Relaxed structures: Fm-3m CaS(100) on Pm-3m KMgF3(100)

1 cell of CaS(100) on 1 of KMgF3(100), with [01-1] along [010]; the film is strained by −1.7% and −1.7% in the plane and +0.8% along its normal. The learned potential PET-MAD placed the film on the substrate, for up to three pairs of terminations. DFT then relaxed up to 6 Å on each side of the interface, with the rest of the substrate held and the rest of the film rigid, and the same atoms of each slab alone.

The interface (7 Ca, 15 F, 5 K, 5 Mg and 7 S atoms), relaxed in r2SCAN+rVV10:
39
Lattice="3.95 0 0 0 3.95 0 0 0 51.2" pbc="T T F"
F 1.971 1.975 6.896
K 3.949 3.949 6.972
F 1.974 0 8.892
Mg 1.972 1.975 8.876
F 3.948 1.975 8.891
F 1.973 1.975 10.868
K 3.947 3.946 10.88
F 1.975 0 12.854
F 0 1.975 12.854
Mg 1.975 1.975 12.854
K 0 0 14.829
F 1.975 1.975 14.829
F 1.975 0 16.804
F 0 1.975 16.804
Mg 1.975 1.975 16.804
K 0 0 18.779
F 1.975 1.975 18.779
F 1.976 0.002 20.763
F 0 1.976 20.763
Mg 1.975 1.977 20.763
K 0 0.001 22.747
F 1.976 1.978 22.745
F 1.975 0.004 24.732
F 0 1.973 24.732
Mg 1.976 1.979 24.729
Ca 0.002 0.015 27.088
S 1.977 1.988 27.265
S 0.002 0.015 29.999
Ca 1.977 1.99 30.045
Ca 0.002 0.016 32.873
S 1.977 1.991 32.873
S 0.002 0.016 35.739
Ca 1.977 1.991 35.739
Ca 0.002 0.016 38.604
S 1.977 1.991 38.604
S 0.005 0.017 41.443
Ca 1.982 1.992 41.475
Ca 0.006 0.015 44.256
S 1.981 1.99 44.34

The strained slab of Fm-3m CaS(100) alone (7 Ca and 7 S atoms), relaxed in r2SCAN+rVV10:
14
Lattice="3.95 0 0 0 3.95 0 0 0 30.24" pbc="T T F"
S 1.981 1.999 6.517
Ca 0.006 0.024 6.612
S 0.005 0.025 9.408
Ca 1.98 2 9.386
Ca 0.004 0.026 12.252
S 1.979 2.002 12.252
S 0.004 0.026 15.118
Ca 1.979 2.002 15.118
Ca 0.004 0.026 17.983
S 1.979 2.002 17.983
S 0.007 0.027 20.823
Ca 1.984 2.003 20.854
Ca 0.008 0.025 23.635
S 1.982 2 23.719

The interface (7 Ca, 15 F, 5 K, 5 Mg and 7 S atoms), relaxed in r2SCAN+rVV10:
39
Lattice="3.95 0 0 0 3.95 0 0 0 51.2" pbc="T T F"
F 3.947 1.976 6.745
F 1.966 3.95 6.745
Mg 1.971 1.976 6.855
K 3.947 3.949 8.739
F 1.974 1.975 8.794
F 1.971 0.001 10.767
Mg 1.976 1.976 10.775
F 3.948 1.975 10.766
K 0 0 12.755
F 1.975 1.975 12.755
F 1.975 0 14.73
F 0 1.975 14.73
Mg 1.975 1.975 14.73
K 0 0 16.705
F 1.975 1.975 16.705
F 1.975 0 18.68
F 0 1.975 18.68
Mg 1.975 1.975 18.68
K 0.001 3.949 20.648
F 1.976 1.974 20.666
F 0.001 1.973 22.619
F 1.976 3.948 22.62
Mg 1.976 1.973 22.674
K 0.001 3.948 24.44
F 1.976 1.972 24.691
Ca 1.977 1.969 27.28
S 0.002 3.944 27.355
S 1.977 1.968 30.149
Ca 0.002 3.943 30.176
Ca 1.978 1.967 33.014
S 0.003 3.942 33.014
S 1.978 1.967 35.88
Ca 0.003 3.942 35.88
Ca 1.978 1.967 38.745
S 0.003 3.942 38.745
S 1.98 1.968 41.584
Ca 0.008 3.943 41.616
Ca 1.981 1.966 44.397
S 0.006 3.941 44.481
